Relaxed structures from a DFT study of the reaction Al (adatom) + Ge (top layer) → Al (top layer) + Ge (adatom) (incorporation of an adatom) on clean Si(001)-2×1, with its top layer of Ge

They can include metastable forms and reference structures, such as a clean host or a free molecule. Learned potentials proposed many of the starting structures, and made any amorphous part.

A slab (AlGe16H32Si96, net moment 1 μB), relaxed in r2SCAN+rVV10 with the first 64 atoms held:
145
Lattice="15.3748 0 0 0 15.3748 0 0 0 25" pbc="T T F"
H 1.922 0.789 6
H 5.766 0.789 6
H 9.609 0.789 6
H 13.453 0.789 6
H 1.922 3.055 6
H 5.766 3.055 6
H 9.609 3.055 6
H 13.453 3.055 6
H 1.922 4.633 6
H 5.766 4.633 6
H 9.609 4.633 6
H 13.453 4.633 6
H 1.922 6.899 6
H 5.766 6.899 6
H 9.609 6.899 6
H 13.453 6.899 6
H 1.922 8.476 6
H 5.766 8.476 6
H 9.609 8.476 6
H 13.453 8.476 6
H 1.922 10.742 6
H 5.766 10.742 6
H 9.609 10.742 6
H 13.453 10.742 6
H 1.922 12.32 6
H 5.766 12.32 6
H 9.609 12.32 6
H 13.453 12.32 6
H 1.922 14.586 6
H 5.766 14.586 6
H 9.609 14.586 6
H 13.453 14.586 6
Si 1.922 1.922 6.968
Si 5.766 1.922 6.968
Si 9.609 1.922 6.968
Si 13.453 1.922 6.968
Si 1.922 5.766 6.968
Si 5.766 5.766 6.968
Si 9.609 5.766 6.968
Si 13.453 5.766 6.968
Si 1.922 9.609 6.968
Si 5.766 9.609 6.968
Si 9.609 9.609 6.968
Si 13.453 9.609 6.968
Si 1.922 13.453 6.968
Si 5.766 13.453 6.968
Si 9.609 13.453 6.968
Si 13.453 13.453 6.968
Si 0 1.922 8.327
Si 3.844 1.922 8.327
Si 7.687 1.922 8.327
Si 11.531 1.922 8.327
Si 0 5.766 8.327
Si 3.844 5.766 8.327
Si 7.687 5.766 8.327
Si 11.531 5.766 8.327
Si 0 9.609 8.327
Si 3.844 9.609 8.327
Si 7.687 9.609 8.327
Si 11.531 9.609 8.327
Si 0 13.453 8.327
Si 3.844 13.453 8.327
Si 7.687 13.453 8.327
Si 11.531 13.453 8.327
Si 3.896 0 9.684
Si 7.681 0 9.691
Si 11.578 0.001 9.69
Si 15.357 0.003 9.691
Si 3.85 3.839 9.675
Si 7.631 3.841 9.682
Si 11.539 3.844 9.679
Si 15.333 3.838 9.671
Si 3.899 7.689 9.688
Si 7.667 7.691 9.685
Si 11.556 7.686 9.695
Si 15.371 7.694 9.671
Si 3.861 11.533 9.68
Si 7.65 11.526 9.694
Si 11.547 11.53 9.684
Si 15.329 11.533 9.683
Si 1.946 0.003 10.965
Si 9.637 0.002 10.987
Si 1.897 3.841 10.961
Si 9.584 3.828 10.961
Si 1.945 7.69 10.962
Si 9.603 7.678 10.999
Si 1.904 11.535 10.961
Si 9.606 11.508 10.985
Si 13.47 0.014 11.131
Si 5.726 3.831 11.103
Si 13.44 3.826 11.085
Si 5.792 7.69 11.132
Si 13.483 7.713 11.082
Si 5.742 11.533 11.115
Si 13.432 11.547 11.114
Si 5.791 15.372 11.119
Si 1.922 1.925 12.306
Si 9.629 1.928 12.322
Si 9.464 5.728 12.305
Si 1.903 5.765 12.292
Si 1.933 9.613 12.297
Si 9.612 13.44 12.311
Si 1.926 13.454 12.298
Si 13.496 5.771 12.418
Si 9.592 9.594 12.355
Si 5.771 1.917 12.51
Si 13.441 1.94 12.532
Si 5.739 5.74 12.494
Si 5.781 9.627 12.521
Si 13.487 9.622 12.501
Si 5.774 13.451 12.517
Si 13.455 13.462 12.521
Si 11.451 5.846 13.553
Si 3.777 1.793 13.795
Si 11.447 1.881 13.827
Si 7.767 2.04 13.789
Si 0.068 2.061 13.794
Si 7.667 5.537 13.84
Si 0.053 5.644 13.787
Si 3.751 5.885 13.774
Si 3.78 9.481 13.788
Si 11.514 9.563 13.808
Si 0.09 9.753 13.792
Si 7.747 9.78 13.839
Si 0.079 13.333 13.79
Si 7.767 13.332 13.805
Si 3.775 13.58 13.791
Si 11.464 13.609 13.804
Ge 0.936 0.012 14.603
Ge 8.633 0.004 14.581
Ge 2.899 3.838 14.604
Ge 0.929 7.692 14.593
Ge 2.914 11.53 14.602
Al 8.416 7.637 14.652
Ge 10.574 11.587 14.663
Ge 10.654 3.905 14.88
Ge 10.888 7.644 15.12
Ge 3.318 -0.001 15.403
Ge 11.005 0.041 15.4
Ge 0.504 3.856 15.405
Ge 3.313 7.679 15.392
Ge 0.531 11.543 15.409
Ge 8.145 3.783 15.468
Ge 8.189 11.574 15.452
Ge 12.09 5.65 16.013

A slab (AlGe16H32Si96, net moment 1 μB), relaxed in r2SCAN+rVV10 with the first 64 atoms held:
145
Lattice="15.3748 0 0 0 15.3748 0 0 0 25" pbc="T T F"
H 1.922 0.789 6
H 5.766 0.789 6
H 9.609 0.789 6
H 13.453 0.789 6
H 1.922 3.055 6
H 5.766 3.055 6
H 9.609 3.055 6
H 13.453 3.055 6
H 1.922 4.633 6
H 5.766 4.633 6
H 9.609 4.633 6
H 13.453 4.633 6
H 1.922 6.899 6
H 5.766 6.899 6
H 9.609 6.899 6
H 13.453 6.899 6
H 1.922 8.476 6
H 5.766 8.476 6
H 9.609 8.476 6
H 13.453 8.476 6
H 1.922 10.742 6
H 5.766 10.742 6
H 9.609 10.742 6
H 13.453 10.742 6
H 1.922 12.32 6
H 5.766 12.32 6
H 9.609 12.32 6
H 13.453 12.32 6
H 1.922 14.586 6
H 5.766 14.586 6
H 9.609 14.586 6
H 13.453 14.586 6
Si 1.922 1.922 6.968
Si 5.766 1.922 6.968
Si 9.609 1.922 6.968
Si 13.453 1.922 6.968
Si 1.922 5.766 6.968
Si 5.766 5.766 6.968
Si 9.609 5.766 6.968
Si 13.453 5.766 6.968
Si 1.922 9.609 6.968
Si 5.766 9.609 6.968
Si 9.609 9.609 6.968
Si 13.453 9.609 6.968
Si 1.922 13.453 6.968
Si 5.766 13.453 6.968
Si 9.609 13.453 6.968
Si 13.453 13.453 6.968
Si 0 1.922 8.327
Si 3.844 1.922 8.327
Si 7.687 1.922 8.327
Si 11.531 1.922 8.327
Si 0 5.766 8.327
Si 3.844 5.766 8.327
Si 7.687 5.766 8.327
Si 11.531 5.766 8.327
Si 0 9.609 8.327
Si 3.844 9.609 8.327
Si 7.687 9.609 8.327
Si 11.531 9.609 8.327
Si 0 13.453 8.327
Si 3.844 13.453 8.327
Si 7.687 13.453 8.327
Si 11.531 13.453 8.327
Si 3.867 -0.001 9.69
Si 11.541 0.002 9.687
Si 3.885 3.838 9.675
Si 7.683 3.848 9.69
Si 11.574 3.846 9.691
Si 15.355 3.842 9.687
Si 3.868 7.687 9.687
Si 7.648 7.685 9.691
Si 11.537 7.689 9.688
Si 15.341 7.68 9.669
Si 3.885 11.536 9.676
Si 7.66 11.535 9.679
Si 11.567 11.53 9.68
Si 15.368 11.537 9.674
Si 7.645 15.373 9.694
Si 15.325 15.373 9.686
Si 9.595 0.004 10.987
Si 1.942 3.839 10.962
Si 9.636 3.879 10.996
Si 1.906 7.684 10.96
Si 9.588 7.708 10.998
Si 1.942 11.532 10.964
Si 9.616 11.555 10.96
Si 1.903 15.372 10.963
Si 5.778 3.823 11.096
Si 13.471 3.836 11.126
Si 5.755 7.689 11.126
Si 13.449 7.658 11.082
Si 5.768 11.548 11.107
Si 13.478 11.545 11.086
Si 5.751 15.361 11.135
Si 13.425 15.37 11.119
Si 1.923 1.918 12.3
Si 9.61 1.94 12.317
Si 1.924 5.763 12.296
Si 1.902 9.606 12.294
Si 9.465 9.658 12.307
Si 1.928 13.453 12.303
Si 9.572 13.452 12.32
Si 9.657 5.802 12.362
Si 13.497 9.604 12.42
Si 5.768 1.919 12.518
Si 13.451 1.909 12.522
Si 5.738 5.735 12.479
Si 13.462 5.759 12.518
Si 5.738 9.63 12.494
Si 5.804 13.446 12.543
Si 13.464 13.442 12.512
Si 11.453 9.53 13.556
Si 0.075 1.784 13.794
Si 7.754 1.757 13.816
Si 3.77 2.044 13.792
Si 11.458 2.021 13.808
Si 3.766 5.627 13.791
Si 7.712 5.699 13.771
Si 0.08 5.889 13.785
Si 0.053 9.475 13.789
Si 3.751 9.742 13.778
Si 7.662 9.828 13.842
Si 3.784 13.316 13.789
Si 7.801 13.434 13.841
Si 11.465 13.365 13.794
Si 0.078 13.579 13.793
Si 11.504 5.675 13.851
Ge 10.513 0.001 14.648
Ge 0.935 3.837 14.601
Ge 8.704 3.751 14.624
Ge 2.91 7.686 14.593
Ge 0.922 11.523 14.603
Ge 2.916 15.362 14.602
Al 8.525 7.77 14.663
Ge 10.576 11.429 14.926
Ge 10.981 7.689 15.085
Ge 3.316 3.836 15.406
Ge 11.078 3.831 15.423
Ge 0.517 7.682 15.4
Ge 3.307 11.525 15.402
Ge 8.143 15.313 15.379
Ge 0.532 15.369 15.409
Ge 8.063 11.611 15.453
Ge 12.074 9.719 16.025

A slab (AlGe16H32Si96, net moment 1 μB), relaxed in r2SCAN+rVV10 with the first 64 atoms held:
145
Lattice="15.3748 0 0 0 15.3748 0 0 0 25" pbc="T T F"
H 1.922 0.789 6
H 5.766 0.789 6
H 9.609 0.789 6
H 13.453 0.789 6
H 1.922 3.055 6
H 5.766 3.055 6
H 9.609 3.055 6
H 13.453 3.055 6
H 1.922 4.633 6
H 5.766 4.633 6
H 9.609 4.633 6
H 13.453 4.633 6
H 1.922 6.899 6
H 5.766 6.899 6
H 9.609 6.899 6
H 13.453 6.899 6
H 1.922 8.476 6
H 5.766 8.476 6
H 9.609 8.476 6
H 13.453 8.476 6
H 1.922 10.742 6
H 5.766 10.742 6
H 9.609 10.742 6
H 13.453 10.742 6
H 1.922 12.32 6
H 5.766 12.32 6
H 9.609 12.32 6
H 13.453 12.32 6
H 1.922 14.586 6
H 5.766 14.586 6
H 9.609 14.586 6
H 13.453 14.586 6
Si 1.922 1.922 6.968
Si 5.766 1.922 6.968
Si 9.609 1.922 6.968
Si 13.453 1.922 6.968
Si 1.922 5.766 6.968
Si 5.766 5.766 6.968
Si 9.609 5.766 6.968
Si 13.453 5.766 6.968
Si 1.922 9.609 6.968
Si 5.766 9.609 6.968
Si 9.609 9.609 6.968
Si 13.453 9.609 6.968
Si 1.922 13.453 6.968
Si 5.766 13.453 6.968
Si 9.609 13.453 6.968
Si 13.453 13.453 6.968
Si 0 1.922 8.327
Si 3.844 1.922 8.327
Si 7.687 1.922 8.327
Si 11.531 1.922 8.327
Si 0 5.766 8.327
Si 3.844 5.766 8.327
Si 7.687 5.766 8.327
Si 11.531 5.766 8.327
Si 0 9.609 8.327
Si 3.844 9.609 8.327
Si 7.687 9.609 8.327
Si 11.531 9.609 8.327
Si 0 13.453 8.327
Si 3.844 13.453 8.327
Si 7.687 13.453 8.327
Si 11.531 13.453 8.327
Si 3.867 0.001 9.69
Si 7.645 0.002 9.694
Si 15.326 0.002 9.686
Si 3.886 3.839 9.676
Si 7.659 3.84 9.678
Si 11.567 3.845 9.68
Si 15.368 3.838 9.674
Si 3.868 7.687 9.687
Si 7.648 7.69 9.691
Si 11.536 7.685 9.688
Si 15.34 7.695 9.669
Si 3.885 11.536 9.675
Si 7.683 11.527 9.69
Si 11.574 11.529 9.691
Si 15.355 11.533 9.687
Si 11.541 15.372 9.687
Si 1.903 0.002 10.963
Si 1.942 3.843 10.964
Si 9.615 3.82 10.958
Si 1.905 7.691 10.96
Si 9.588 7.667 10.999
Si 1.941 11.536 10.962
Si 9.636 11.496 10.996
Si 9.595 15.37 10.986
Si 5.751 0.015 11.135
Si 13.426 0.005 11.118
Si 5.769 3.827 11.108
Si 13.477 3.831 11.086
Si 5.755 7.685 11.127
Si 13.448 7.717 11.082
Si 13.47 11.54 11.125
Si 5.778 11.553 11.096
Si 1.929 1.922 12.303
Si 9.57 1.922 12.317
Si 9.458 5.716 12.307
Si 1.902 5.769 12.294
Si 1.923 9.612 12.296
Si 9.61 13.435 12.318
Si 1.922 13.456 12.3
Si 13.495 5.771 12.42
Si 9.655 9.573 12.362
Si 5.805 1.93 12.544
Si 13.465 1.933 12.512
Si 5.739 5.745 12.496
Si 5.736 9.64 12.48
Si 13.462 9.617 12.517
Si 5.768 13.457 12.518
Si 13.451 13.466 12.522
Si 11.45 5.846 13.553
Si 0.079 1.792 13.794
Si 7.802 1.942 13.84
Si 11.464 2.008 13.79
Si 3.785 2.061 13.79
Si 7.661 5.545 13.848
Si 3.751 5.635 13.777
Si 0.052 5.898 13.789
Si 0.079 9.484 13.785
Si 7.71 9.677 13.77
Si 11.504 9.705 13.85
Si 3.765 9.751 13.792
Si 3.77 13.334 13.792
Si 11.459 13.355 13.808
Si 0.074 13.589 13.794
Si 7.752 13.619 13.817
Ge 2.917 0.015 14.602
Ge 10.512 0 14.647
Ge 0.923 3.849 14.601
Ge 2.908 7.691 14.593
Ge 0.934 11.536 14.602
Ge 8.701 11.625 14.624
Al 8.519 7.606 14.665
Ge 10.568 3.946 14.913
Ge 10.976 7.689 15.075
Ge 0.532 0.003 15.409
Ge 8.142 0.064 15.379
Ge 3.307 3.853 15.402
Ge 0.516 7.691 15.399
Ge 3.315 11.542 15.407
Ge 11.076 11.547 15.423
Ge 8.062 3.761 15.457
Ge 12.05 5.658 16.029

A slab (AlGe16H32Si96, net moment 1 μB), relaxed in r2SCAN+rVV10 with the first 64 atoms held:
145
Lattice="15.3748 0 0 0 15.3748 0 0 0 25" pbc="T T F"
H 1.922 0.789 6
H 5.766 0.789 6
H 9.609 0.789 6
H 13.453 0.789 6
H 1.922 3.055 6
H 5.766 3.055 6
H 9.609 3.055 6
H 13.453 3.055 6
H 1.922 4.633 6
H 5.766 4.633 6
H 9.609 4.633 6
H 13.453 4.633 6
H 1.922 6.899 6
H 5.766 6.899 6
H 9.609 6.899 6
H 13.453 6.899 6
H 1.922 8.476 6
H 5.766 8.476 6
H 9.609 8.476 6
H 13.453 8.476 6
H 1.922 10.742 6
H 5.766 10.742 6
H 9.609 10.742 6
H 13.453 10.742 6
H 1.922 12.32 6
H 5.766 12.32 6
H 9.609 12.32 6
H 13.453 12.32 6
H 1.922 14.586 6
H 5.766 14.586 6
H 9.609 14.586 6
H 13.453 14.586 6
Si 1.922 1.922 6.968
Si 5.766 1.922 6.968
Si 9.609 1.922 6.968
Si 13.453 1.922 6.968
Si 1.922 5.766 6.968
Si 5.766 5.766 6.968
Si 9.609 5.766 6.968
Si 13.453 5.766 6.968
Si 1.922 9.609 6.968
Si 5.766 9.609 6.968
Si 9.609 9.609 6.968
Si 13.453 9.609 6.968
Si 1.922 13.453 6.968
Si 5.766 13.453 6.968
Si 9.609 13.453 6.968
Si 13.453 13.453 6.968
Si 0 1.922 8.327
Si 3.844 1.922 8.327
Si 7.687 1.922 8.327
Si 11.531 1.922 8.327
Si 0 5.766 8.327
Si 3.844 5.766 8.327
Si 7.687 5.766 8.327
Si 11.531 5.766 8.327
Si 0 9.609 8.327
Si 3.844 9.609 8.327
Si 7.687 9.609 8.327
Si 11.531 9.609 8.327
Si 0 13.453 8.327
Si 3.844 13.453 8.327
Si 7.687 13.453 8.327
Si 11.531 13.453 8.327
Si 3.884 -0.001 9.694
Si 11.575 0.001 9.685
Si 15.364 0 9.694
Si 3.859 3.846 9.687
Si 7.641 3.846 9.691
Si 11.551 3.842 9.679
Si 15.338 3.848 9.693
Si 3.886 7.687 9.682
Si 7.694 7.678 9.671
Si 11.582 7.686 9.682
Si 15.36 7.685 9.68
Si 3.848 11.531 9.682
Si 7.647 11.536 9.677
Si 11.541 11.534 9.676
Si 15.322 11.534 9.684
Si 7.656 15.37 9.693
Si 9.598 3.847 10.964
Si 1.913 3.862 10.989
Si 1.936 7.71 10.971
Si 9.639 7.687 10.97
Si 9.591 11.526 10.964
Si 1.891 11.555 10.972
Si 1.944 15.367 10.994
Si 9.619 15.371 10.962
Si 13.469 0.004 11.121
Si 5.74 3.835 11.125
Si 13.433 3.84 11.115
Si 5.806 7.658 11.074
Si 13.476 7.687 11.11
Si 5.749 11.55 11.089
Si 13.418 11.546 11.104
Si 5.771 15.352 11.144
Si 1.923 1.932 12.317
Si 9.605 1.921 12.295
Si 1.946 5.805 12.327
Si 9.624 5.763 12.313
Si 1.855 9.631 12.302
Si 9.588 9.61 12.312
Si 1.944 13.448 12.344
Si 9.597 13.449 12.301
Si 5.813 9.591 12.407
Si 5.757 1.913 12.529
Si 13.452 1.926 12.523
Si 5.799 5.767 12.519
Si 13.449 5.761 12.503
Si 13.408 9.622 12.481
Si 13.445 13.459 12.515
Si 5.72 13.423 12.563
Si 3.801 9.546 13.592
Si 3.769 1.762 13.818
Si 11.446 1.812 13.791
Si 7.762 2.046 13.787
Si 0.074 2.053 13.807
Si 0.071 5.643 13.784
Si 7.784 5.634 13.783
Si 3.814 5.863 13.824
Si 11.483 5.933 13.821
Si 11.452 9.454 13.805
Si 7.73 9.711 13.771
Si 15.373 9.805 13.776
Si 0.063 13.328 13.792
Si 7.745 13.299 13.788
Si 11.443 13.565 13.792
Si 3.726 13.451 13.88
Ge 2.91 3.811 14.642
Ge 10.588 3.88 14.609
Ge 0.784 7.743 14.586
Ge 10.562 11.503 14.608
Ge 0.937 15.369 14.612
Ge 8.637 15.355 14.613
Al 8.88 7.692 14.668
Ge 2.985 11.455 15.073
Ge 3.199 7.763 15.225
Ge 11.008 0 15.409
Ge 8.221 3.848 15.437
Ge 0.519 3.858 15.415
Ge 0.456 11.54 15.416
Ge 8.18 11.493 15.431
Ge 3.309 15.333 15.417
Ge 11.246 7.7 15.498
Ge 4.589 9.801 15.943

A slab (AlGe16H32Si96, net moment 1 μB), relaxed in r2SCAN+rVV10 with the first 64 atoms held:
145
Lattice="15.3748 0 0 0 15.3748 0 0 0 25" pbc="T T F"
H 1.922 0.789 6
H 5.766 0.789 6
H 9.609 0.789 6
H 13.453 0.789 6
H 1.922 3.055 6
H 5.766 3.055 6
H 9.609 3.055 6
H 13.453 3.055 6
H 1.922 4.633 6
H 5.766 4.633 6
H 9.609 4.633 6
H 13.453 4.633 6
H 1.922 6.899 6
H 5.766 6.899 6
H 9.609 6.899 6
H 13.453 6.899 6
H 1.922 8.476 6
H 5.766 8.476 6
H 9.609 8.476 6
H 13.453 8.476 6
H 1.922 10.742 6
H 5.766 10.742 6
H 9.609 10.742 6
H 13.453 10.742 6
H 1.922 12.32 6
H 5.766 12.32 6
H 9.609 12.32 6
H 13.453 12.32 6
H 1.922 14.586 6
H 5.766 14.586 6
H 9.609 14.586 6
H 13.453 14.586 6
Si 1.922 1.922 6.968
Si 5.766 1.922 6.968
Si 9.609 1.922 6.968
Si 13.453 1.922 6.968
Si 1.922 5.766 6.968
Si 5.766 5.766 6.968
Si 9.609 5.766 6.968
Si 13.453 5.766 6.968
Si 1.922 9.609 6.968
Si 5.766 9.609 6.968
Si 9.609 9.609 6.968
Si 13.453 9.609 6.968
Si 1.922 13.453 6.968
Si 5.766 13.453 6.968
Si 9.609 13.453 6.968
Si 13.453 13.453 6.968
Si 0 1.922 8.327
Si 3.844 1.922 8.327
Si 7.687 1.922 8.327
Si 11.531 1.922 8.327
Si 0 5.766 8.327
Si 3.844 5.766 8.327
Si 7.687 5.766 8.327
Si 11.531 5.766 8.327
Si 0 9.609 8.327
Si 3.844 9.609 8.327
Si 7.687 9.609 8.327
Si 11.531 9.609 8.327
Si 0 13.453 8.327
Si 3.844 13.453 8.327
Si 7.687 13.453 8.327
Si 11.531 13.453 8.327
Si 7.666 0 9.682
Si 11.577 0 9.688
Si 3.849 3.844 9.692
Si 7.642 3.845 9.688
Si 11.559 3.847 9.691
Si 15.332 3.844 9.691
Si 3.9 7.687 9.686
Si 7.683 7.684 9.682
Si 11.578 7.681 9.674
Si 15.371 7.688 9.682
Si 3.857 11.533 9.681
Si 7.64 11.531 9.684
Si 11.528 11.54 9.665
Si 15.333 11.533 9.678
Si 3.881 15.37 9.695
Si 15.355 15.372 9.689
Si 9.621 0.002 10.962
Si 1.896 3.853 10.992
Si 9.597 3.852 10.965
Si 1.953 7.663 10.972
Si 9.639 7.681 10.967
Si 1.904 11.507 10.97
Si 9.588 11.523 10.967
Si 1.928 15.359 10.987
Si 5.785 0.003 11.122
Si 13.472 0.012 11.13
Si 5.742 3.843 11.114
Si 13.445 3.865 11.135
Si 5.803 7.676 11.11
Si 13.472 7.67 11.089
Si 5.743 11.53 11.11
Si 13.414 11.563 11.067
Si 1.913 1.913 12.315
Si 9.602 1.925 12.296
Si 1.895 5.771 12.343
Si 9.614 5.765 12.321
Si 1.98 9.586 12.304
Si 9.618 9.602 12.31
Si 1.891 13.415 12.323
Si 9.594 13.452 12.295
Si 13.407 9.634 12.395
Si 5.752 1.925 12.523
Si 13.447 1.938 12.525
Si 5.772 5.759 12.518
Si 13.487 5.786 12.547
Si 5.809 9.602 12.494
Si 5.76 13.45 12.515
Si 13.421 13.451 12.514
Si 0.034 9.679 13.596
Si 3.757 1.796 13.806
Si 11.441 1.826 13.792
Si 0.062 2.086 13.812
Si 7.754 2.062 13.787
Si 7.767 5.65 13.786
Si 3.775 5.896 13.791
Si 11.491 5.943 13.815
Si 3.835 9.416 13.782
Si 11.501 9.462 13.788
Si 7.781 9.719 13.781
Si 7.754 13.318 13.792
Si 0.027 13.357 13.821
Si 3.761 13.575 13.791
Si 11.431 13.579 13.793
Si 0.103 5.767 13.866
Ge 0.922 0.038 14.636
Ge 8.632 0.005 14.61
Ge 2.894 3.857 14.61
Ge 10.587 3.898 14.607
Ge 3.029 11.474 14.584
Ge 10.594 11.501 14.595
Al 8.903 7.687 14.676
Ge 0.828 7.758 15.068
Ge 0.615 11.46 15.238
Ge 11.005 0.015 15.411
Ge 0.522 3.891 15.407
Ge 8.217 3.862 15.432
Ge 3.363 7.68 15.419
Ge 8.223 11.51 15.428
Ge 3.311 15.366 15.414
Ge 11.284 7.716 15.483
Ge 14.579 9.396 15.938

A slab (AlGe16H32Si96, net moment 1 μB), relaxed in r2SCAN+rVV10 with the first 64 atoms held:
145
Lattice="15.3748 0 0 0 15.3748 0 0 0 25" pbc="T T F"
H 1.922 0.789 6
H 5.766 0.789 6
H 9.609 0.789 6
H 13.453 0.789 6
H 1.922 3.055 6
H 5.766 3.055 6
H 9.609 3.055 6
H 13.453 3.055 6
H 1.922 4.633 6
H 5.766 4.633 6
H 9.609 4.633 6
H 13.453 4.633 6
H 1.922 6.899 6
H 5.766 6.899 6
H 9.609 6.899 6
H 13.453 6.899 6
H 1.922 8.476 6
H 5.766 8.476 6
H 9.609 8.476 6
H 13.453 8.476 6
H 1.922 10.742 6
H 5.766 10.742 6
H 9.609 10.742 6
H 13.453 10.742 6
H 1.922 12.32 6
H 5.766 12.32 6
H 9.609 12.32 6
H 13.453 12.32 6
H 1.922 14.586 6
H 5.766 14.586 6
H 9.609 14.586 6
H 13.453 14.586 6
Si 1.922 1.922 6.968
Si 5.766 1.922 6.968
Si 9.609 1.922 6.968
Si 13.453 1.922 6.968
Si 1.922 5.766 6.968
Si 5.766 5.766 6.968
Si 9.609 5.766 6.968
Si 13.453 5.766 6.968
Si 1.922 9.609 6.968
Si 5.766 9.609 6.968
Si 9.609 9.609 6.968
Si 13.453 9.609 6.968
Si 1.922 13.453 6.968
Si 5.766 13.453 6.968
Si 9.609 13.453 6.968
Si 13.453 13.453 6.968
Si 0 1.922 8.327
Si 3.844 1.922 8.327
Si 7.687 1.922 8.327
Si 11.531 1.922 8.327
Si 0 5.766 8.327
Si 3.844 5.766 8.327
Si 7.687 5.766 8.327
Si 11.531 5.766 8.327
Si 0 9.609 8.327
Si 3.844 9.609 8.327
Si 7.687 9.609 8.327
Si 11.531 9.609 8.327
Si 0 13.453 8.327
Si 3.844 13.453 8.327
Si 7.687 13.453 8.327
Si 11.531 13.453 8.327
Si 3.851 0.003 9.679
Si 7.631 0 9.686
Si 15.332 0.008 9.67
Si 3.883 3.84 9.676
Si 7.685 3.843 9.694
Si 11.567 3.844 9.698
Si 15.347 3.837 9.69
Si 3.865 7.687 9.685
Si 7.665 7.693 9.702
Si 11.55 7.69 9.692
Si 15.326 7.688 9.685
Si 0.003 11.524 9.662
Si 3.885 11.534 9.672
Si 7.675 11.529 9.682
Si 11.567 11.53 9.683
Si 11.535 15.372 9.686
Si 1.896 0.004 10.96
Si 9.574 0.017 10.978
Si 1.937 3.838 10.961
Si 9.63 3.846 11.014
Si 1.904 7.685 10.96
Si 9.613 7.698 11.014
Si 1.945 11.532 10.961
Si 9.621 11.536 10.987
Si 5.729 0.015 11.111
Si 13.442 0.021 11.086
Si 5.778 3.832 11.094
Si 13.462 3.818 11.134
Si 5.757 7.688 11.118
Si 13.435 7.677 11.127
Si 5.775 11.549 11.09
Si 13.495 11.506 11.065
Si 1.916 1.92 12.305
Si 9.64 1.912 12.348
Si 1.919 5.762 12.293
Si 1.93 9.609 12.294
Si 1.907 13.456 12.291
Si 9.55 13.463 12.316
Si 9.641 5.781 12.364
Si 9.667 9.633 12.361
Si 13.505 13.439 12.393
Si 5.765 1.932 12.515
Si 5.742 5.744 12.485
Si 13.454 5.743 12.515
Si 5.733 9.636 12.477
Si 13.485 9.622 12.502
Si 5.727 13.464 12.491
Si 13.421 1.895 12.552
Si 11.508 13.402 13.593
Si 0.062 1.777 13.795
Si 7.756 1.771 13.798
Si 3.769 2.059 13.793
Si 3.764 5.634 13.782
Si 7.7 5.734 13.798
Si 11.495 5.661 13.832
Si 0.075 5.88 13.782
Si 0.088 9.468 13.785
Si 7.709 9.667 13.764
Si 11.537 9.656 13.839
Si 3.767 9.755 13.793
Si 3.747 13.339 13.78
Si 0.049 13.572 13.773
Si 7.685 13.69 13.799
Si 11.433 1.913 13.874
Ge 2.893 0.013 14.602
Ge 0.928 3.828 14.602
Ge 8.704 3.765 14.612
Ge 2.919 7.692 14.591
Ge 0.92 11.53 14.591
Ge 8.564 11.68 14.595
Al 8.688 7.7 14.752
Ge 11.126 7.663 15.092
Ge 10.692 15.302 15.073
Ge 10.981 11.595 15.218
Ge 8.158 0.022 15.434
Ge 3.313 3.848 15.404
Ge 11.065 3.81 15.391
Ge 0.535 7.674 15.397
Ge 3.305 11.551 15.401
Ge 0.498 15.353 15.4
Ge 12.306 13.656 15.94
